Relaxed structures from a DFT study of the asymmetric 35.4° grain boundary (1 -4 1)/(-11 -4 5) (Σ27) in CsCl-type RhAl

They can include metastable forms and reference structures, such as a clean host or a free molecule. Learned potentials proposed many of the starting structures, and made any amorphous part.

A form of the boundary (137 Al and 137 Rh atoms), relaxed in r2SCAN:
274
Lattice="9.8787 0 0.0022 -4.4903 11.4305 0.0077 -3.5654 -4.125 32.977" pbc="T T T"
Rh 6.294 5.182 0.339
Al -0.442 1.366 0.352
Rh 4.496 1.367 0.355
Al 1.355 5.183 0.351
Rh -1.802 9.007 0.351
Al 3.138 9.008 0.359
Al -1.328 4.114 1.044
Rh 3.609 4.115 1.041
Rh 5.383 7.951 1.04
Rh 1.799 0.307 1.066
Al 6.739 0.31 1.059
Al 0.446 7.947 1.071
Rh 0.914 3.049 1.748
Al 5.861 3.05 1.749
Rh 2.699 6.89 1.737
Al -2.243 6.893 1.773
Al -0.449 10.69 1.786
Rh 4.492 10.69 1.757
Rh 0.022 5.817 2.442
Al 4.967 5.824 2.44
Al 3.155 1.978 2.477
Rh 8.094 1.986 2.462
Al -3.149 9.634 2.507
Rh 1.802 9.638 2.458
Al 2.293 4.741 3.136
Rh 7.224 4.746 3.119
Al 0.466 0.918 3.213
Rh 5.399 0.927 3.175
Rh -0.886 8.591 3.157
Al 4.055 8.597 3.215
Rh 4.535 3.67 3.814
Rh 6.296 7.532 3.83
Rh 2.696 -0.138 3.914
Al 7.65 -0.135 3.928
Al -0.412 3.653 3.854
Al 1.378 7.55 3.888
Rh 1.824 2.62 4.533
Al -1.285 6.496 4.536
Rh 3.625 6.462 4.475
Al 6.771 2.579 4.601
Rh -4.471 10.252 4.646
Al 0.489 10.276 4.654
Rh 0.97 5.372 5.179
Al 5.917 5.369 5.168
Rh -0.876 1.537 5.277
Al 4.05 1.5 5.332
Rh 2.769 9.219 5.348
Al -2.237 9.225 5.441
Rh -1.717 4.334 5.91
Al 3.237 4.296 5.905
Rh 0.105 8.187 5.972
Rh 6.335 0.454 6.072
Al 1.4 0.366 6.211
Al 5.048 8.282 6.275
Rh -2.607 7.059 6.542
Rh 5.44 3.252 6.585
Al 2.339 7.067 6.592
Al 0.432 3.259 6.682
Rh 3.7 -0.648 6.823
Al 8.524 -0.673 6.957
Rh 4.638 6.025 7.11
Al -0.235 6.116 7.161
Rh 2.647 2.221 7.28
Al 7.668 2.307 7.36
Rh 2.004 4.895 7.944
Rh -0.131 1.123 8.028
Al 4.788 1.149 8.012
Al -3.025 4.958 7.951
Rh -3.294 9.638 8.009
Al 1.564 9.561 7.961
Al -1.867 7.453 8.812
Rh 2.987 7.442 8.894
Al 4.348 5.008 9.181
Rh -0.598 5.066 9.205
Rh 5.917 2.88 9.339
Al 0.941 2.97 9.312
Al -0.926 10.044 9.382
Rh 2.317 0.735 9.509
Al 7.31 0.727 9.463
Al -4.522 7.811 9.533
Rh 3.987 10.023 9.528
Rh 0.373 7.925 9.869
Al 1.714 5.706 10.229
Rh -3.203 5.65 10.285
Al -1.805 3.352 10.436
Rh 3.102 3.423 10.478
Al 0.864 -0.993 10.562
Rh -0.398 1.219 10.738
Al 4.469 1.239 10.683
Rh 5.823 -0.927 10.764
Rh -2.307 8.328 11.076
Al 2.675 8.364 11.096
Rh 4.028 6.131 11.401
Al -0.917 6.169 11.353
Al 5.38 3.913 11.607
Rh 0.435 3.903 11.655
Al 1.812 1.671 11.807
Rh 6.734 1.699 11.844
Al 8.092 -0.503 11.949
Rh 3.142 -0.51 12.02
Rh -4.936 8.784 12.229
Al -0.011 8.777 12.181
Al -3.598 6.62 12.527
Rh 1.342 6.602 12.554
Al 2.696 4.411 12.742
Rh -2.242 4.39 12.803
Al -0.89 2.192 12.995
Rh 4.045 2.202 13.011
Al 5.383 -0.017 13.148
Rh 0.458 -0.008 13.222
Al -2.699 9.263 13.411
Rh 2.247 9.261 13.446
Rh -1.342 7.081 13.705
Al 3.601 7.094 13.683
Al 0.006 4.891 13.934
Rh 4.945 4.887 13.948
Rh 1.366 2.688 14.166
Al 6.3 2.689 14.152
Al 2.701 0.479 14.35
Rh -2.244 0.487 14.37
Al -0.887 -1.696 14.575
Rh 4.054 -1.692 14.604
Rh -4.03 7.561 14.868
Al 0.908 7.565 14.861
Al -2.68 5.373 15.098
Rh 2.259 5.375 15.108
Rh -1.328 3.17 15.334
Al 3.604 3.182 15.324
Al 0.014 0.975 15.53
Rh 4.951 0.982 15.541
Rh 1.364 -1.21 15.788
Al 6.298 -1.201 15.776
Al -1.779 8.05 16.033
Rh 3.161 8.049 16.038
Rh -0.434 5.861 16.274
Al 4.506 5.864 16.273
Rh -4.024 3.665 16.49
Al 0.915 3.665 16.49
Al -2.676 1.466 16.708
Rh 2.264 1.469 16.707
Rh -1.331 -0.719 16.943
Al 3.609 -0.719 16.948
Al -4.468 8.532 17.204
Rh 0.467 8.541 17.192
Rh -3.121 6.349 17.44
Al 1.817 6.356 17.451
Rh 3.159 4.161 17.647
Al -1.774 4.148 17.657
Rh -0.429 1.955 17.873
Al 4.51 1.957 17.883
Al 0.922 -0.235 18.12
Rh 5.861 -0.23 18.113
Rh -2.224 9.022 18.377
Al 2.717 9.026 18.406
Rh 4.075 6.844 18.611
Al -0.87 6.852 18.631
Al -4.469 4.642 18.829
Rh 0.465 4.643 18.815
Rh -3.115 2.444 19.033
Al 1.824 2.439 19.047
Al -1.771 0.236 19.298
Rh 3.172 0.25 19.276
Rh -0.417 -1.93 19.535
Al 4.529 -1.932 19.57
Al -3.552 7.347 19.833
Rh 1.372 7.339 19.759
Rh -2.215 5.129 19.97
Al 2.72 5.139 19.986
Al -0.866 2.919 20.239
Rh 4.073 2.941 20.178
Rh 0.489 0.729 20.427
Al 5.428 0.71 20.454
Rh 6.766 -1.453 20.751
Al 1.841 -1.446 20.8
Al -6.262 7.834 21.032
Rh -1.312 7.84 20.961
Rh -4.903 5.631 21.137
Al 0.018 5.66 21.174
Rh 1.395 3.427 21.326
Al -3.549 3.418 21.374
Rh -2.197 1.199 21.58
Al 2.748 1.161 21.628
Al -0.844 -1.034 21.885
Rh 4.138 -0.997 21.905
Rh 2.228 6.112 22.243
Rh -3.992 8.257 22.217
Al -2.639 6.091 22.298
Al 0.966 8.324 22.419
Rh -1.271 3.908 22.503
Al 3.635 3.979 22.545
Rh 5.033 1.68 22.696
Al 0.117 1.624 22.752
Rh 1.457 -0.594 23.112
Al 6.353 -0.481 23.448
Rh -2.157 -2.692 23.453
Al -5.48 6.603 23.518
Rh -0.487 6.595 23.472
Al 2.756 -2.713 23.599
Rh -4.086 4.45 23.642
Al 0.89 4.361 23.668
Al -2.518 2.323 23.8
Rh 2.429 2.264 23.776
Rh -1.157 -0.112 24.087
Al 3.698 -0.123 24.169
Rh 5.124 -2.308 24.972
Al 0.267 -2.231 25.02
Rh -0.174 2.436 25.037
Al 4.856 2.373 25.029
Al -2.958 6.181 24.969
Rh 1.961 6.208 24.953
Al -5.838 5.024 25.621
Rh -0.817 5.109 25.701
Al 2.065 1.215 25.819
Rh -2.808 1.306 25.871
Al -6.693 8.004 26.024
Rh -1.87 7.979 26.158
Al 1.399 4.072 26.299
Al -0.509 0.263 26.389
Rh 4.438 0.271 26.439
Rh -3.61 4.079 26.395
Al -3.217 -0.951 26.706
Al 0.43 6.964 26.77
Rh -4.505 6.876 26.909
Rh 1.725 -0.856 27.009
Al -1.407 3.035 27.076
Rh 3.547 2.996 27.071
Al 4.068 -1.895 27.54
Rh -0.939 -1.888 27.633
Al -2.22 5.831 27.649
Rh 2.706 5.794 27.704
Al -4.086 1.961 27.813
Rh 0.861 1.959 27.802
Al 1.342 -2.945 28.327
Rh 6.302 -2.921 28.335
Al 3.115 0.835 28.445
Rh 0.006 4.711 28.448
Al -4.94 4.752 28.38
Rh -1.795 0.869 28.506
Al 0.453 -0.219 29.092
Al 2.242 3.678 29.127
Al -5.82 7.465 29.053
Rh -0.866 7.469 29.067
Rh -4.465 -0.201 29.151
Rh -2.705 3.66 29.167
Al -2.224 -1.266 29.766
Rh 2.717 -1.261 29.824
Al -0.462 2.589 29.845
Rh -3.568 6.404 29.806
Al 1.364 6.413 29.768
Rh -5.394 2.585 29.862
Rh 0.029 -2.308 30.523
Al 4.979 -2.304 30.474
Al -3.136 1.507 30.541
Rh 1.808 1.514 30.539
Rh -6.263 5.344 30.519
Al -1.325 5.353 30.504
Rh -2.662 -3.359 31.224
Al 2.28 -3.359 31.195
Rh -0.869 0.441 31.244
Al 4.073 0.438 31.208
Al -4.03 4.281 31.232
Rh 0.916 4.282 31.233
Rh -3.553 -0.62 31.94
Al 1.385 -0.616 31.91
Rh -1.778 3.216 31.94
Al 3.159 3.217 31.937
Al -4.909 7.021 31.922
Rh 0.031 7.024 31.915
Al -1.308 -1.677 32.622
Rh 3.632 -1.677 32.63
Rh -4.464 2.149 32.642
Al 0.475 2.148 32.63
Rh -2.665 5.964 32.625
Al 2.273 5.964 32.629

A form of the boundary (137 Al and 137 Rh atoms), relaxed in r2SCAN:
274
Lattice="9.8787 0 0.008 -4.4903 11.4305 -0.0113 -3.5858 -4.0781 32.9806" pbc="T T T"
Al -0.442 1.366 0.349
Al 1.355 5.183 0.348
Rh 6.294 5.182 0.336
Rh -1.802 9.007 0.348
Rh 4.496 1.367 0.352
Al 3.138 9.008 0.356
Al -1.328 4.114 1.041
Rh 3.608 4.115 1.038
Rh 5.383 7.951 1.037
Rh 1.799 0.307 1.063
Al 6.739 0.31 1.056
Al 0.446 7.947 1.068
Rh 0.914 3.049 1.744
Al 5.861 3.05 1.745
Rh 2.699 6.89 1.734
Al -2.243 6.893 1.77
Al -0.449 10.69 1.783
Rh 4.492 10.69 1.754
Rh 0.022 5.817 2.439
Al 4.967 5.824 2.437
Al 3.155 1.978 2.474
Rh 8.094 1.986 2.458
Al -3.149 9.634 2.504
Rh 1.802 9.638 2.455
Al 2.293 4.741 3.133
Rh 7.224 4.746 3.115
Al 0.466 0.918 3.21
Rh 5.399 0.927 3.172
Rh -0.886 8.592 3.154
Al 4.055 8.597 3.212
Rh 4.535 3.67 3.811
Rh 6.296 7.532 3.826
Rh 2.696 -0.138 3.911
Al 7.65 -0.135 3.924
Al -0.412 3.653 3.851
Al 1.378 7.55 3.885
Rh 1.824 2.62 4.53
Al -1.285 6.496 4.532
Rh 3.625 6.462 4.472
Al 6.771 2.579 4.597
Rh -4.471 10.252 4.642
Al 0.489 10.276 4.651
Rh 0.969 5.372 5.176
Al 5.916 5.37 5.165
Rh -0.876 1.537 5.273
Al 4.05 1.5 5.329
Rh 2.769 9.219 5.345
Al -2.237 9.225 5.438
Rh -1.717 4.335 5.907
Al 3.237 4.296 5.902
Rh 0.105 8.187 5.968
Rh 6.335 0.454 6.069
Al 1.4 0.366 6.208
Al 5.048 8.282 6.271
Rh -2.607 7.06 6.539
Rh 5.44 3.252 6.582
Al 2.339 7.067 6.588
Al 0.431 3.259 6.678
Rh 3.7 -0.648 6.819
Al 8.523 -0.674 6.954
Rh 4.638 6.025 7.107
Al -0.235 6.116 7.159
Rh 2.647 2.221 7.276
Al 7.668 2.307 7.357
Rh 2.004 4.895 7.941
Al -3.026 4.957 7.948
Rh -0.131 1.123 8.024
Al 4.788 1.15 8.009
Rh -3.294 9.638 8.005
Al 1.564 9.561 7.958
Al -1.868 7.453 8.809
Rh 2.987 7.442 8.891
Al 4.347 5.007 9.178
Rh -0.599 5.066 9.202
Rh 5.916 2.88 9.336
Al 0.94 2.97 9.309
Al -0.927 10.043 9.378
Rh 2.317 0.735 9.506
Al 7.31 0.727 9.459
Al -4.523 7.812 9.529
Rh 3.986 10.023 9.525
Rh 0.373 7.925 9.866
Al 1.713 5.706 10.226
Rh -3.204 5.65 10.281
Al -1.805 3.352 10.433
Rh 3.101 3.423 10.474
Al 0.864 -0.993 10.559
Rh -0.399 1.218 10.735
Al 4.469 1.239 10.679
Rh 5.822 -0.927 10.76
Rh -2.308 8.328 11.073
Al 2.674 8.364 11.093
Al -0.918 6.169 11.35
Rh 4.027 6.131 11.398
Al 5.379 3.913 11.604
Rh 0.435 3.903 11.652
Al 1.812 1.671 11.804
Rh 6.733 1.699 11.841
Al 8.092 -0.504 11.946
Rh 3.142 -0.51 12.017
Rh -4.936 8.784 12.226
Al -0.011 8.777 12.177
Al -3.598 6.62 12.524
Rh 1.341 6.602 12.551
Al 2.696 4.411 12.739
Rh -2.243 4.39 12.799
Al -0.89 2.192 12.992
Rh 4.044 2.202 13.008
Al 5.382 -0.017 13.145
Rh 0.458 -0.008 13.219
Al -2.699 9.262 13.408
Rh 2.247 9.261 13.443
Rh -1.342 7.081 13.702
Al 3.601 7.094 13.68
Al 0.006 4.891 13.93
Rh 4.944 4.887 13.945
Al 6.299 2.689 14.149
Rh 1.365 2.688 14.163
Al 2.7 0.479 14.347
Rh -2.245 0.487 14.367
Al -0.887 -1.696 14.572
Rh 4.054 -1.692 14.6
Rh -4.031 7.561 14.865
Al 0.908 7.565 14.858
Al -2.68 5.373 15.095
Rh 2.258 5.375 15.105
Rh -1.329 3.17 15.33
Al 3.603 3.182 15.321
Al 0.013 0.974 15.527
Rh 4.951 0.982 15.538
Rh 1.363 -1.21 15.785
Al 6.298 -1.201 15.773
Al -1.779 8.05 16.03
Rh 3.161 8.049 16.035
Rh -0.434 5.861 16.27
Al 4.506 5.864 16.27
Rh -4.025 3.665 16.479
Al 0.915 3.665 16.487
Al -2.703 1.488 16.708
Rh 2.237 1.491 16.707
Rh -1.358 -0.697 16.943
Al 3.582 -0.697 16.948
Al -4.495 8.554 17.204
Rh 0.439 8.563 17.192
Rh -3.148 6.371 17.439
Al 1.789 6.378 17.45
Rh 3.132 4.183 17.647
Al -1.801 4.17 17.657
Rh -0.456 1.977 17.872
Al 4.483 1.979 17.883
Al 0.895 -0.213 18.12
Rh 5.833 -0.208 18.113
Rh -2.251 9.044 18.377
Al 2.69 9.048 18.406
Al -0.898 6.874 18.631
Rh 4.047 6.866 18.611
Al -4.497 4.663 18.828
Rh 0.437 4.664 18.815
Rh -3.142 2.466 19.032
Al 1.797 2.461 19.047
Al -1.798 0.258 19.298
Rh 3.145 0.272 19.276
Rh -0.444 -1.908 19.535
Al 4.502 -1.91 19.569
Al -3.58 7.369 19.832
Rh 1.345 7.361 19.759
Rh -2.242 5.151 19.969
Al 2.693 5.161 19.985
Al -0.893 2.941 20.238
Rh 4.045 2.963 20.178
Rh 0.462 0.751 20.426
Al 5.401 0.732 20.453
Al 1.814 -1.425 20.8
Rh 6.739 -1.431 20.751
Al -6.289 7.856 21.032
Rh -1.339 7.862 20.96
Rh -4.931 5.653 21.136
Al -0.009 5.682 21.174
Rh 1.368 3.449 21.325
Al -3.577 3.439 21.374
Rh -2.224 1.221 21.58
Al 2.72 1.183 21.628
Al -0.871 -1.012 21.884
Rh 4.111 -0.975 21.904
Rh 2.201 6.134 22.243
Rh -4.02 8.279 22.217
Al -2.666 6.113 22.298
Al 0.939 8.346 22.419
Rh -1.299 3.93 22.503
Al 3.608 4 22.544
Rh 5.006 1.702 22.696
Al 0.089 1.646 22.752
Rh 1.43 -0.572 23.112
Al 6.325 -0.459 23.448
Rh -2.184 -2.67 23.453
Al -5.507 6.625 23.518
Rh -0.515 6.617 23.472
Al 2.729 -2.691 23.599
Rh -4.114 4.472 23.641
Al 0.862 4.383 23.668
Al -2.545 2.345 23.8
Rh 2.401 2.286 23.776
Rh -1.184 -0.09 24.087
Al 3.67 -0.1 24.169
Rh 5.097 -2.286 24.973
Al 0.239 -2.209 25.02
Al 4.828 2.395 25.029
Rh -0.201 2.457 25.037
Al -2.985 6.203 24.968
Rh 1.933 6.23 24.953
Al -5.866 5.046 25.62
Rh -0.844 5.131 25.701
Al 2.038 1.236 25.819
Rh -2.835 1.327 25.87
Al -6.721 8.026 26.023
Rh -1.898 8.001 26.158
Al 1.371 4.094 26.299
Al -0.537 0.285 26.389
Rh 4.41 0.293 26.438
Rh -3.637 4.1 26.395
Al -3.245 -0.93 26.706
Al 0.402 6.986 26.77
Rh -4.533 6.898 26.908
Rh 1.697 -0.834 27.009
Rh 3.519 3.018 27.07
Al -1.434 3.057 27.075
Al 4.04 -1.873 27.54
Rh -0.967 -1.867 27.632
Al -2.248 5.852 27.648
Rh 2.679 5.816 27.704
Al -4.114 1.983 27.812
Rh 0.833 1.98 27.802
Al 1.314 -2.924 28.327
Rh 6.274 -2.899 28.335
Al 3.088 0.857 28.445
Rh -0.021 4.733 28.448
Al -4.968 4.774 28.38
Rh -1.823 0.891 28.506
Al 0.425 -0.197 29.092
Al 2.214 3.699 29.126
Al -5.848 7.487 29.053
Rh -0.893 7.491 29.066
Rh -4.493 -0.179 29.151
Rh -2.732 3.682 29.167
Al -2.252 -1.244 29.766
Rh 2.689 -1.239 29.823
Al -0.49 2.611 29.844
Rh -3.596 6.425 29.805
Al 1.336 6.434 29.767
Rh -5.422 2.606 29.862
Rh 0.001 -2.286 30.522
Al 4.952 -2.282 30.474
Al -3.164 1.528 30.54
Rh 1.781 1.536 30.538
Rh -6.291 5.366 30.519
Al -1.352 5.375 30.503
Rh -2.689 -3.337 31.223
Al 2.252 -3.338 31.195
Rh -0.897 0.463 31.244
Al 4.045 0.459 31.207
Al -4.058 4.302 31.232
Rh 0.889 4.303 31.233
Rh -3.581 -0.598 31.94
Al 1.357 -0.595 31.91
Rh -1.806 3.238 31.94
Al 3.131 3.238 31.936
Al -4.937 7.043 31.921
Rh 0.003 7.045 31.914
Al -1.336 -1.655 32.622
Rh 3.605 -1.655 32.63
Rh -4.491 2.17 32.642
Al 0.448 2.17 32.629
Rh -2.693 5.986 32.625
Al 2.245 5.986 32.628
